Relaxed structures from a DFT study of these cases:
- a 2-atom Ti cluster on bare cubic TaN(100), distorted
- a single Ti adatom on bare cubic TaN(100), distorted
- a 3-atom Ti cluster on bare cubic TaN(100), distorted
- a 4-atom Ti cluster on bare cubic TaN(100), distorted
- a 5-atom Ti cluster on bare cubic TaN(100), distorted
- a 6-atom Ti cluster on bare cubic TaN(100), distorted

They can include metastable forms and reference structures, such as a clean host or a free molecule. Learned potentials proposed many of the starting structures, and made any amorphous part.

A slab (N48Ta48Ti6), relaxed in PBEsol with the first 32 atoms held:
102
Lattice="12.4087 0 0 0 12.4087 0 0 0 23.4" pbc="T T F"
N 0 0 2
N 3.102 0 2
N 6.204 0 2
N 9.307 0 2
Ta 1.551 1.551 2
Ta 4.653 1.551 2
Ta 7.755 1.551 2
Ta 10.858 1.551 2
N 0 3.102 2
N 3.102 3.102 2
N 6.204 3.102 2
N 9.307 3.102 2
Ta 1.551 4.653 2
Ta 4.653 4.653 2
Ta 7.755 4.653 2
Ta 10.858 4.653 2
N 0 6.204 2
N 3.102 6.204 2
N 6.204 6.204 2
N 9.307 6.204 2
Ta 1.551 7.755 2
Ta 4.653 7.755 2
Ta 7.755 7.755 2
Ta 10.858 7.755 2
N 0 9.306 2
N 3.102 9.306 2
N 6.204 9.306 2
N 9.307 9.306 2
Ta 1.551 10.858 2
Ta 4.653 10.858 2
Ta 7.755 10.858 2
Ta 10.858 10.858 2
N 4.662 1.383 4.131
N 10.849 1.385 4.132
N 1.551 1.709 4.078
N 7.753 1.702 4.111
Ta 3.261 3.102 4.121
Ta 12.252 3.102 4.122
N 1.551 4.495 4.078
N 7.753 4.502 4.111
N 4.662 4.821 4.131
N 10.849 4.819 4.132
N 4.651 7.593 4.128
N 10.856 7.592 4.123
N 1.554 7.917 4.131
N 7.762 7.931 4.121
N 1.554 10.695 4.131
N 7.762 10.682 4.121
N 4.651 11.019 4.128
N 10.856 11.021 4.123
Ta 6.061 3.102 4.192
Ta 9.447 3.102 4.193
Ta 0.152 6.208 4.164
Ta 2.949 6.209 4.163
Ta 6.335 6.215 4.17
Ta 9.172 6.214 4.166
Ta 3.222 9.306 4.165
Ta 6.076 9.306 4.207
Ta 9.447 9.306 4.209
Ta 12.296 9.306 4.176
Ta 0.152 12.404 4.164
Ta 2.949 12.404 4.164
Ta 6.335 12.398 4.17
Ta 9.172 12.399 4.166
Ta 7.755 1.573 6.199
N 3.14 3.102 6.235
N 12.371 3.102 6.237
Ta 7.755 4.631 6.199
Ta 7.743 7.783 6.211
Ta 4.748 7.855 6.248
Ta 10.795 7.851 6.246
Ta 4.748 10.758 6.248
Ta 7.743 10.83 6.211
Ta 10.795 10.761 6.246
N 12.334 -0.001 6.309
Ta 1.552 1.56 6.305
Ta 4.79 1.6 6.322
Ta 10.715 1.606 6.323
Ta 1.552 4.644 6.305
Ta 4.79 4.604 6.322
Ta 10.715 4.598 6.323
N 3.171 6.221 6.307
N 12.334 6.205 6.309
Ta 1.533 7.828 6.347
Ta 1.533 10.784 6.347
N 3.171 12.391 6.308
N 6.229 6.216 6.492
N 9.282 6.223 6.477
N 3.125 9.306 6.47
N 12.384 9.306 6.512
N 6.229 12.397 6.492
N 9.281 12.39 6.476
N 6.28 3.102 6.581
N 9.223 3.102 6.587
N 9.264 9.306 6.632
N 6.26 9.306 6.677
Ti 0.217 0.24 8.22
Ti 2.885 0.234 8.215
Ti 0.178 3.102 8.206
Ti 2.928 3.102 8.206
Ti 0.218 5.963 8.22
Ti 2.886 5.97 8.215

A slab (N48Ta48Ti6, net moment 0.9 μB), relaxed in PBEsol with the first 32 atoms held:
102
Lattice="12.4087 0 0 0 12.4087 0 0 0 23.4" pbc="T T F"
N 0 0 2
N 3.102 0 2
N 6.204 0 2
N 9.307 0 2
Ta 1.551 1.551 2
Ta 4.653 1.551 2
Ta 7.755 1.551 2
Ta 10.858 1.551 2
N 0 3.102 2
N 3.102 3.102 2
N 6.204 3.102 2
N 9.307 3.102 2
Ta 1.551 4.653 2
Ta 4.653 4.653 2
Ta 7.755 4.653 2
Ta 10.858 4.653 2
N 0 6.204 2
N 3.102 6.204 2
N 6.204 6.204 2
N 9.307 6.204 2
Ta 1.551 7.755 2
Ta 4.653 7.755 2
Ta 7.755 7.755 2
Ta 10.858 7.755 2
N 0 9.306 2
N 3.102 9.306 2
N 6.204 9.306 2
N 9.307 9.306 2
Ta 1.551 10.858 2
Ta 4.653 10.858 2
Ta 7.755 10.858 2
Ta 10.858 10.858 2
N 4.644 1.379 4.123
N 10.847 1.377 4.12
N 1.548 1.698 4.122
N 7.757 1.701 4.12
N 1.534 4.496 4.125
N 7.747 4.483 4.107
N 4.654 4.813 4.119
N 10.85 4.813 4.101
Ta 0.142 6.209 4.133
N 4.639 7.589 4.124
N 10.84 7.591 4.107
N 1.554 7.917 4.115
N 7.768 7.922 4.114
N 1.543 10.688 4.11
N 7.755 10.684 4.118
N 4.648 11.014 4.125
N 10.861 11.015 4.114
Ta 2.942 12.404 4.145
Ta 3.227 3.101 4.151
Ta 6.058 3.092 4.19
Ta 9.449 3.095 4.204
Ta 12.276 3.086 4.154
Ta 2.941 6.194 4.165
Ta 6.331 6.204 4.165
Ta 9.16 6.196 4.153
Ta 3.228 9.309 4.183
Ta 6.078 9.303 4.205
Ta 9.448 9.312 4.186
Ta 12.287 9.311 4.203
Ta 0.154 12.407 4.151
Ta 6.324 12.4 4.177
Ta 9.171 12.392 4.162
Ta 7.754 1.581 6.203
Ta 7.764 4.644 6.191
Ta 7.735 7.798 6.199
Ta 10.849 7.806 6.197
Ta 7.735 10.838 6.21
N 12.365 0 6.294
Ta 4.798 1.6 6.298
Ta 10.727 1.602 6.302
N 0.009 3.098 6.296
N 3.079 3.098 6.263
Ta 4.778 4.592 6.305
Ta 10.791 4.601 6.267
N 3.2 6.235 6.296
Ta 1.482 7.735 6.281
Ta 4.779 7.875 6.251
Ta 1.531 10.743 6.321
Ta 4.744 10.785 6.266
Ta 10.831 10.778 6.257
N 3.137 12.397 6.287
Ta 1.546 1.533 6.42
Ta 1.477 4.79 6.376
N 12.279 6.225 6.362
N 3.118 9.268 6.447
N 6.24 0 6.499
N 6.236 6.213 6.467
N 9.287 6.223 6.459
N 9.275 12.39 6.452
N 6.299 3.11 6.57
N 9.236 3.116 6.566
N 9.291 9.305 6.571
N 12.388 9.257 6.571
N 6.267 9.326 6.682
Ti 3.136 3.204 8.215
Ti 2.985 5.994 8.192
Ti 3.085 12.38 8.246
Ti 12.399 3.09 8.281
Ti 12.393 12.376 8.251
Ti 1.533 1.556 9.237

A slab (N48Ta48Ti6), relaxed in PBEsol with the first 32 atoms held:
102
Lattice="12.4087 0 0 0 12.4087 0 0 0 23.4" pbc="T T F"
N 0 0 2
N 3.102 0 2
N 6.204 0 2
N 9.307 0 2
Ta 1.551 1.551 2
Ta 4.653 1.551 2
Ta 7.755 1.551 2
Ta 10.858 1.551 2
N 0 3.102 2
N 3.102 3.102 2
N 6.204 3.102 2
N 9.307 3.102 2
Ta 1.551 4.653 2
Ta 4.653 4.653 2
Ta 7.755 4.653 2
Ta 10.858 4.653 2
N 0 6.204 2
N 3.102 6.204 2
N 6.204 6.204 2
N 9.307 6.204 2
Ta 1.551 7.755 2
Ta 4.653 7.755 2
Ta 7.755 7.755 2
Ta 10.858 7.755 2
N 0 9.306 2
N 3.102 9.306 2
N 6.204 9.306 2
N 9.307 9.306 2
Ta 1.551 10.858 2
Ta 4.653 10.858 2
Ta 7.755 10.858 2
Ta 10.858 10.858 2
N 1.518 10.709 4.046
Ta 2.939 0.004 4.115
N 4.648 1.393 4.12
N 10.868 1.433 4.086
N 1.537 1.714 4.069
N 7.738 1.733 4.129
Ta 3.228 3.108 4.146
Ta 9.472 3.108 4.149
N 7.782 4.497 4.12
N 4.615 4.84 4.124
Ta 0.165 6.164 4.123
Ta 9.172 6.214 4.14
N 4.671 7.618 4.127
N 10.875 7.583 4.077
N 1.468 7.924 4.107
N 7.741 7.922 4.107
Ta 12.221 9.354 4.123
N 7.782 10.71 4.119
N 4.604 10.995 4.124
N 10.795 11.052 4.095
Ta 0.084 0.028 4.225
Ta 9.15 0.032 4.159
Ta 6.089 3.114 4.203
N 1.607 4.509 4.157
N 10.844 4.807 4.16
Ta 6.327 6.204 4.181
Ta 2.951 6.253 4.152
Ta 3.18 9.287 4.212
Ta 6.08 9.329 4.217
Ta 9.438 9.305 4.17
Ta 6.312 12.399 4.184
Ta 12.332 3.119 4.335
Ta 4.721 4.614 6.201
Ta 7.691 4.662 6.2
N 12.407 6.366 6.23
Ta 4.768 7.76 6.229
Ta 7.684 7.751 6.196
Ta 10.715 7.788 6.202
N 0.006 9.224 6.214
Ta 1.572 10.846 6.215
N 3.223 12.39 6.238
Ta 1.679 1.577 6.273
Ta 4.783 1.632 6.252
Ta 7.672 1.602 6.277
Ta 10.77 1.567 6.281
Ta 1.661 7.7 6.27
Ta 4.774 10.77 6.32
Ta 7.66 10.76 6.251
Ta 10.839 10.783 6.268
N 9.208 12.367 6.32
N 3.16 3.17 6.405
N 9.27 3.178 6.397
Ta 1.458 4.594 6.381
Ta 10.952 4.585 6.388
N 3.137 6.162 6.411
N 9.298 6.184 6.428
N 6.205 0.001 6.481
N 3.196 9.248 6.535
N 9.21 9.269 6.459
N 6.198 6.192 6.603
N 6.238 3.147 6.665
N 6.23 9.249 6.714
N 12.384 4.388 7.767
Ti 0.047 12.233 8.027
Ti 0.047 9.396 8.148
Ti 9.582 0.057 8.235
Ti 0.028 2.583 8.182
Ti 2.926 12.383 8.155
N 11.009 1.235 8.43
Ti 2.574 9.815 8.373

A slab (N48Ta48Ti6, net moment 2.7 μB), relaxed in r2SCAN+rVV10 with the first 32 atoms held:
102
Lattice="12.4087 0 0 0 12.4087 0 0 0 23.4" pbc="T T F"
N 0 0 2
N 3.102 0 2
N 6.204 0 2
N 9.307 0 2
Ta 1.551 1.551 2
Ta 4.653 1.551 2
Ta 7.755 1.551 2
Ta 10.858 1.551 2
N 0 3.102 2
N 3.102 3.102 2
N 6.204 3.102 2
N 9.307 3.102 2
Ta 1.551 4.653 2
Ta 4.653 4.653 2
Ta 7.755 4.653 2
Ta 10.858 4.653 2
N 0 6.204 2
N 3.102 6.204 2
N 6.204 6.204 2
N 9.307 6.204 2
Ta 1.551 7.755 2
Ta 4.653 7.755 2
Ta 7.755 7.755 2
Ta 10.858 7.755 2
N 0 9.306 2
N 3.102 9.306 2
N 6.204 9.306 2
N 9.307 9.306 2
Ta 1.551 10.858 2
Ta 4.653 10.858 2
Ta 7.755 10.858 2
Ta 10.858 10.858 2
N 4.659 1.376 4.129
N 10.855 1.376 4.13
N 1.54 1.714 4.103
N 7.742 1.719 4.134
Ta 3.265 3.103 4.112
Ta 12.237 3.104 4.113
N 1.54 4.497 4.1
N 7.743 4.486 4.137
N 4.658 4.833 4.125
N 10.854 4.834 4.13
N 4.639 7.577 4.148
N 10.851 7.583 4.117
N 1.578 7.95 4.097
N 7.78 7.944 4.106
Ta 3.273 9.312 4.132
N 1.58 10.675 4.114
N 7.78 10.674 4.121
N 4.642 11.043 4.142
N 10.845 11.035 4.114
Ta 9.146 -0.001 4.164
Ta 9.443 3.103 4.246
Ta 0.174 6.232 4.176
Ta 2.924 6.213 4.162
Ta 6.345 6.212 4.183
Ta 9.148 6.207 4.161
Ta 6.077 9.309 4.232
Ta 9.476 9.309 4.234
Ta 12.292 9.312 4.232
Ta 0.174 12.387 4.166
Ta 2.924 12.407 4.159
Ta 6.348 12.4 4.188
Ta 6.056 3.103 4.253
Ta 7.741 1.601 6.23
N 3.13 3.094 6.243
N 12.368 3.095 6.244
Ta 7.742 4.609 6.231
Ta 7.719 7.795 6.212
Ta 7.717 10.818 6.22
N 12.299 0.029 6.3
Ta 4.794 1.612 6.328
Ta 10.683 1.621 6.329
Ta 4.786 4.584 6.33
Ta 10.69 4.574 6.331
N 3.19 6.232 6.297
N 12.297 6.175 6.315
Ta 4.798 7.868 6.281
Ta 10.835 7.854 6.268
Ta 4.794 10.748 6.284
Ta 10.857 10.761 6.277
N 3.186 12.374 6.288
Ta 1.546 1.536 6.394
Ta 1.547 4.65 6.385
Ta 1.501 7.781 6.35
N 3.114 9.303 6.37
Ta 1.49 10.809 6.355
N 9.276 12.392 6.445
N 6.225 0.002 6.519
N 6.221 6.202 6.517
N 9.278 6.218 6.452
N 0.01 9.288 6.574
N 9.28 9.311 6.604
N 6.269 3.105 6.696
N 9.202 3.103 6.692
N 6.292 9.306 6.786
Ti 2.936 0.122 8.233
Ti 0.188 6.02 8.249
Ti 2.916 6.054 8.226
Ti 0.164 0.152 8.253
Ti 0.161 3.088 8.252
Ti 2.921 3.093 8.256

A slab (N48Ta48Ti6), relaxed in RPBE with the first 32 atoms held:
102
Lattice="12.4087 0 0 0 12.4087 0 0 0 23.4" pbc="T T F"
N 0 0 2
N 3.102 0 2
N 6.204 0 2
N 9.307 0 2
Ta 1.551 1.551 2
Ta 4.653 1.551 2
Ta 7.755 1.551 2
Ta 10.858 1.551 2
N 0 3.102 2
N 3.102 3.102 2
N 6.204 3.102 2
N 9.307 3.102 2
Ta 1.551 4.653 2
Ta 4.653 4.653 2
Ta 7.755 4.653 2
Ta 10.858 4.653 2
N 0 6.204 2
N 3.102 6.204 2
N 6.204 6.204 2
N 9.307 6.204 2
Ta 1.551 7.755 2
Ta 4.653 7.755 2
Ta 7.755 7.755 2
Ta 10.858 7.755 2
N 0 9.306 2
N 3.102 9.306 2
N 6.204 9.306 2
N 9.307 9.306 2
Ta 1.551 10.858 2
Ta 4.653 10.858 2
Ta 7.755 10.858 2
Ta 10.858 10.858 2
N 1.551 1.706 4.125
N 1.551 4.498 4.125
N 4.661 1.388 4.182
N 10.854 1.391 4.186
N 7.751 1.698 4.16
Ta 3.26 3.102 4.155
Ta 12.252 3.102 4.16
N 7.751 4.506 4.16
N 4.661 4.816 4.182
N 10.854 4.813 4.186
Ta 0.148 6.214 4.208
Ta 2.956 6.208 4.215
Ta 6.333 6.215 4.215
Ta 9.178 6.213 4.209
N 4.649 7.595 4.184
N 10.859 7.6 4.176
N 1.562 7.915 4.163
N 7.77 7.918 4.165
Ta 3.227 9.306 4.202
Ta 12.306 9.306 4.248
N 1.562 10.697 4.163
N 7.77 10.694 4.165
N 4.649 11.017 4.184
N 10.859 11.012 4.176
Ta 0.148 12.399 4.208
Ta 2.956 12.405 4.215
Ta 6.333 12.397 4.215
Ta 9.178 12.4 4.209
Ta 6.072 3.102 4.277
Ta 9.434 3.102 4.277
Ta 6.099 9.306 4.262
Ta 9.435 9.306 4.296
Ta 7.757 1.591 6.303
N 3.132 3.102 6.308
N 12.382 3.102 6.316
Ta 7.757 4.613 6.303
Ta 7.736 7.822 6.323
Ta 7.736 10.791 6.323
Ta 1.55 1.554 6.416
Ta 4.79 1.605 6.442
Ta 10.717 1.62 6.45
Ta 4.79 4.598 6.443
Ta 10.717 4.583 6.45
Ta 1.55 4.65 6.416
N 3.18 6.233 6.397
N 12.324 6.206 6.385
Ta 1.529 7.827 6.449
Ta 4.784 7.867 6.355
Ta 10.776 7.855 6.364
Ta 4.783 10.746 6.355
Ta 1.529 10.786 6.449
Ta 10.776 10.758 6.364
N 3.18 12.38 6.397
N 12.324 12.406 6.385
N 6.235 6.215 6.601
N 9.275 6.221 6.569
N 3.137 9.306 6.57
N 6.235 12.398 6.601
N 9.274 12.392 6.569
N 12.375 9.306 6.655
N 6.279 3.102 6.778
N 9.218 3.102 6.805
N 9.271 9.306 6.871
N 6.253 9.306 6.977
Ti 2.951 3.102 8.349
Ti 0.182 0.194 8.353
Ti 2.876 0.226 8.358
Ti 0.182 3.102 8.354
Ti 0.183 6.009 8.353
Ti 2.876 5.979 8.358

A slab (N48Ta48Ti6, net moment 1.2 μB), relaxed in r2SCAN+rVV10 with the first 32 atoms held:
102
Lattice="12.4087 0 0 0 12.4087 0 0 0 23.4" pbc="T T F"
N 0 0 2
N 3.102 0 2
N 6.204 0 2
N 9.307 0 2
Ta 1.551 1.551 2
Ta 4.653 1.551 2
Ta 7.755 1.551 2
Ta 10.858 1.551 2
N 0 3.102 2
N 3.102 3.102 2
N 6.204 3.102 2
N 9.307 3.102 2
Ta 1.551 4.653 2
Ta 4.653 4.653 2
Ta 7.755 4.653 2
Ta 10.858 4.653 2
N 0 6.204 2
N 3.102 6.204 2
N 6.204 6.204 2
N 9.307 6.204 2
Ta 1.551 7.755 2
Ta 4.653 7.755 2
Ta 7.755 7.755 2
Ta 10.858 7.755 2
N 0 9.306 2
N 3.102 9.306 2
N 6.204 9.306 2
N 9.307 9.306 2
Ta 1.551 10.858 2
Ta 4.653 10.858 2
Ta 7.755 10.858 2
Ta 10.858 10.858 2
Ta 2.921 0.005 4.149
N 4.642 1.374 4.131
N 10.856 1.369 4.126
N 1.53 1.702 4.15
N 7.742 1.726 4.136
Ta 3.225 3.094 4.141
Ta 12.252 3.097 4.148
N 1.523 4.496 4.129
N 7.747 4.468 4.124
N 4.636 4.82 4.119
N 10.852 4.833 4.091
Ta 0.155 6.234 4.149
N 4.638 7.579 4.122
N 10.833 7.582 4.12
N 1.59 7.949 4.108
N 7.774 7.933 4.106
Ta 3.28 9.32 4.143
N 1.572 10.679 4.117
N 7.786 10.683 4.127
N 4.644 11.046 4.137
N 10.838 11.028 4.109
Ta 9.139 0.004 4.153
Ta 6.048 3.098 4.233
Ta 9.456 3.101 4.244
Ta 2.914 6.196 4.158
Ta 6.338 6.199 4.183
Ta 9.133 6.192 4.155
Ta 6.085 9.315 4.233
Ta 9.479 9.31 4.198
Ta 12.297 9.31 4.246
Ta 0.167 12.394 4.155
Ta 6.336 12.403 4.197
Ta 7.729 1.6 6.224
Ta 7.766 4.635 6.212
Ta 7.699 7.817 6.205
Ta 10.858 7.801 6.214
Ta 7.703 10.831 6.228
N 12.354 0.033 6.293
Ta 4.803 1.642 6.315
Ta 10.697 1.609 6.311
N 0.002 3.092 6.294
N 3.066 3.11 6.268
Ta 4.788 4.587 6.316
Ta 10.773 4.579 6.296
N 3.206 6.244 6.277
Ta 1.439 7.713 6.29
Ta 4.788 7.892 6.276
Ta 1.466 10.733 6.34
Ta 4.788 10.765 6.291
Ta 10.896 10.753 6.29
N 3.128 12.394 6.286
Ta 1.473 4.791 6.424
N 12.257 6.199 6.378
N 3.108 9.289 6.376
N 9.274 12.391 6.422
N 6.22 0.017 6.534
Ta 1.542 1.546 6.487
N 6.231 6.212 6.489
N 9.279 6.231 6.452
N 9.216 3.11 6.642
N 9.297 9.315 6.554
N 6.304 3.127 6.664
N 12.394 9.212 6.677
N 6.28 9.324 6.796
Ti 3.067 6.036 8.219
Ti 3.098 12.35 8.248
Ti 12.388 3.104 8.302
Ti 3.084 3.253 8.257
Ti 12.37 12.368 8.27
Ti 1.559 1.524 9.353

A slab (N48Ta48Ti6, net moment 2 μB), relaxed in RPBE with the first 32 atoms held:
102
Lattice="12.4087 0 0 0 12.4087 0 0 0 23.4" pbc="T T F"
N 0 0 2
N 3.102 0 2
N 6.204 0 2
N 9.307 0 2
Ta 1.551 1.551 2
Ta 4.653 1.551 2
Ta 7.755 1.551 2
Ta 10.858 1.551 2
N 0 3.102 2
N 3.102 3.102 2
N 6.204 3.102 2
N 9.307 3.102 2
Ta 1.551 4.653 2
Ta 4.653 4.653 2
Ta 7.755 4.653 2
Ta 10.858 4.653 2
N 0 6.204 2
N 3.102 6.204 2
N 6.204 6.204 2
N 9.307 6.204 2
Ta 1.551 7.755 2
Ta 4.653 7.755 2
Ta 7.755 7.755 2
Ta 10.858 7.755 2
N 0 9.306 2
N 3.102 9.306 2
N 6.204 9.306 2
N 9.307 9.306 2
Ta 1.551 10.858 2
Ta 4.653 10.858 2
Ta 7.755 10.858 2
Ta 10.858 10.858 2
N 10.86 4.809 4.147
N 1.554 7.918 4.15
N 1.545 10.696 4.142
Ta 0.148 0.001 4.195
Ta 2.945 0 4.186
N 4.641 1.389 4.173
N 10.847 1.385 4.171
N 1.548 1.695 4.19
N 7.759 1.697 4.181
Ta 3.223 3.103 4.191
Ta 12.277 3.088 4.193
N 1.533 4.501 4.172
N 7.749 4.488 4.158
N 4.649 4.807 4.167
Ta 0.141 6.215 4.166
Ta 2.945 6.196 4.215
Ta 6.328 6.205 4.208
Ta 9.169 6.193 4.199
N 4.637 7.593 4.175
N 10.848 7.6 4.154
N 7.769 7.907 4.162
Ta 3.223 9.307 4.244
N 7.759 10.696 4.158
N 4.641 11.011 4.175
N 10.865 11.01 4.162
Ta 6.318 12.4 4.226
Ta 9.179 12.393 4.208
Ta 6.073 3.095 4.275
Ta 9.44 3.102 4.292
Ta 6.093 9.303 4.26
Ta 9.433 9.312 4.261
Ta 12.294 9.317 4.291
Ta 7.749 1.599 6.311
Ta 7.766 4.627 6.296
Ta 7.737 7.836 6.308
Ta 10.831 7.818 6.299
Ta 7.727 10.81 6.315
N 12.369 0.003 6.38
Ta 4.795 1.612 6.405
Ta 10.726 1.608 6.412
N 0.007 3.097 6.377
N 3.076 3.105 6.353
Ta 4.78 4.596 6.408
Ta 10.777 4.594 6.384
N 3.2 6.244 6.383
N 12.284 6.226 6.419
Ta 1.481 7.762 6.375
Ta 4.792 7.885 6.363
Ta 1.533 10.738 6.415
Ta 4.76 10.777 6.376
Ta 10.809 10.77 6.375
N 3.132 12.4 6.37
Ta 1.483 4.783 6.508
N 6.24 0 6.608
Ta 1.546 1.552 6.588
N 6.246 6.221 6.563
N 9.286 6.226 6.569
N 3.125 9.272 6.579
N 9.269 12.393 6.552
N 12.375 9.263 6.747
N 6.293 3.115 6.771
N 9.232 3.112 6.768
N 9.291 9.31 6.788
N 6.257 9.324 6.943
Ti 2.994 6.009 8.346
Ti 12.374 3.12 8.429
Ti 3.149 3.224 8.378
Ti 3.094 12.344 8.385
Ti 12.373 12.346 8.39
Ti 1.542 1.552 9.468
